Relaxed structures: V2SnO6

One point defect at a time was put into V2SnO6: V vacancy; Sn interstitial; Li interstitial. The perfect cell has 27 atoms. Its lattice was held, and the atoms relaxed.

V2SnO6 (P-31m), spin-polarized, relaxed in r2SCAN (our DFT code):
{"group": "P-31m", "cell": {"a": 4.886, "c": 4.519}, "sites": [["O", "6k", 0, 0.3463, 0.2655], ["Sn", "1a", 0, 0, 0], ["V", "2d", "1/3", "2/3", 0.5]]}

V2SnO6 (P-31m), spin-polarized, relaxed in PBEsol (VASP):
{"group": "P-31m", "cell": {"a": 4.867, "c": 4.561}, "sites": [["O", "6k", 0, 0.3488, 0.2665], ["Sn", "1a", 0, 0, 0], ["V", "2d", "1/3", "2/3", 0.5]]}

V2SnO6 (P-31m), spin-polarized, relaxed in vdW-DF2 (VASP):
{"group": "P-31m", "cell": {"a": 5.029, "c": 4.646}, "sites": [["O", "6k", 0, 0.3509, 0.2683], ["Sn", "1a", 0, 0, 0], ["V", "2d", "1/3", "2/3", 0.5]]}

A neutral V vacancy in V2SnO6 (P-31m), 27-atom cell, spin-polarized, relaxed in r2SCAN (our DFT code):
{"group": "R32", "cell": {"a": 8.463, "c": 13.556}, "sites": [["O", "18f", 0.097, 0.2196, 0.2434], ["O", "18f", 0.1039, 0.2282, 0.5807], ["O", "18f", 0.1044, 0.2148, 0.9093], ["Sn", "9d", 0, 0.6603, 0], ["V", "6c", 0, 0, 0.1538], ["V", "9e", 0, 0.2975, 0.5]]}

A neutral V vacancy in V2SnO6 (P-31m), 27-atom cell, spin-polarized, relaxed in PBEsol (VASP) (doubtful):
{"group": "R32", "cell": {"a": 8.43, "c": 13.684}, "sites": [["O", "18f", 0.095, 0.2176, 0.7433], ["O", "18f", 0.1032, 0.2278, 0.0807], ["O", "18f", 0.1033, 0.2143, 0.4085], ["Sn", "9e", 0, 0.6592, 0.5], ["V", "6c", 0, 0, 0.3455], ["V", "9d", 0, 0.2994, 0]]}

A neutral V vacancy in V2SnO6 (P-31m), 27-atom cell, spin-polarized, relaxed in vdW-DF2 (VASP) (doubtful):
{"group": "R32", "cell": {"a": 8.71, "c": 13.939}, "sites": [["O", "18f", 0.0957, 0.2193, 0.7423], ["O", "18f", 0.1017, 0.2122, 0.4086], ["O", "18f", 0.1018, 0.2266, 0.0812], ["Sn", "9e", 0, 0.6581, 0.5], ["V", "6c", 0, 0, 0.347], ["V", "9d", 0, 0.2969, 0]]}

A neutral Sn interstitial in V2SnO6 (P-31m), 27-atom cell, spin-polarized, relaxed in r2SCAN (our DFT code):
{"group": "R-3m", "cell": {"a": 8.463, "c": 13.556}, "sites": [["O", "18h", 0.0956, 0.5478, 0.4103], ["O", "18h", 0.1035, 0.5518, 0.0831], ["O", "18h", 0.1098, 0.5549, 0.7507], ["Sn", "3a", 0, 0, 0], ["Sn", "3b", 0, 0, 0.5], ["Sn", "6c", 0, 0, 0.1951], ["V", "18f", 0, 0.3453, 0]]}

A neutral Sn interstitial in V2SnO6 (P-31m), 27-atom cell, spin-polarized, relaxed in PBEsol (VASP) (doubtful):
{"group": "R-3m", "cell": {"a": 8.43, "c": 13.684}, "sites": [["O", "18h", 0.0945, 0.5473, 0.4053], ["O", "18h", 0.1013, 0.5507, 0.0877], ["O", "18h", 0.1025, 0.5512, 0.7492], ["Sn", "3a", 0, 0, 0], ["Sn", "3b", 0, 0, 0.5], ["Sn", "6c", 0, 0, 0.191], ["V", "18f", 0, 0.3576, 0]]}

A neutral Sn interstitial in V2SnO6 (P-31m), 27-atom cell, spin-polarized, relaxed in vdW-DF2 (VASP) (doubtful):
{"group": "R-3m", "cell": {"a": 8.71, "c": 13.939}, "sites": [["O", "18h", 0.089, 0.5445, 0.4065], ["O", "18h", 0.0975, 0.5487, 0.7446], ["O", "18h", 0.1006, 0.5503, 0.0831], ["Sn", "3a", 0, 0, 0], ["Sn", "3b", 0, 0, 0.5], ["Sn", "6c", 0, 0, 0.1954], ["V", "18f", 0, 0.3486, 0]]}

A neutral Li interstitial in V2SnO6 (P-31m), 27-atom cell, spin-polarized, relaxed in r2SCAN (our DFT code):
{"group": "R-3m", "cell": {"a": 8.463, "c": 13.556}, "sites": [["Li", "3a", 0, 0, 0], ["O", "18h", 0.101, 0.5505, 0.4101], ["O", "18h", 0.1034, 0.5517, 0.0793], ["O", "18h", 0.1111, 0.2222, 0.0783], ["Sn", "3b", 0, 0, 0.5], ["Sn", "6c", 0, 0, 0.1766], ["V", "18f", 0, 0.3359, 0]]}

A neutral Li interstitial in V2SnO6 (P-31m), 27-atom cell, spin-polarized, relaxed in PBEsol (VASP):
{"group": "R-3m", "cell": {"a": 8.43, "c": 13.684}, "sites": [["Li", "3a", 0, 0, 0], ["O", "18h", 0.0993, 0.5497, 0.4103], ["O", "18h", 0.1018, 0.5509, 0.0789], ["O", "18h", 0.1095, 0.5547, 0.7446], ["Sn", "3b", 0, 0, 0.5], ["Sn", "6c", 0, 0, 0.1766], ["V", "18f", 0, 0.3354, 0]]}

A neutral Li interstitial in V2SnO6 (P-31m), 27-atom cell, spin-polarized, relaxed in vdW-DF2 (VASP):
{"group": "R-3m", "cell": {"a": 8.71, "c": 13.939}, "sites": [["Li", "3a", 0, 0, 0], ["O", "18h", 0.0988, 0.5494, 0.4095], ["O", "18h", 0.101, 0.5505, 0.0784], ["O", "18h", 0.1097, 0.5548, 0.7438], ["Sn", "3b", 0, 0, 0.5], ["Sn", "6c", 0, 0, 0.1777], ["V", "18f", 0, 0.3351, 0]]}
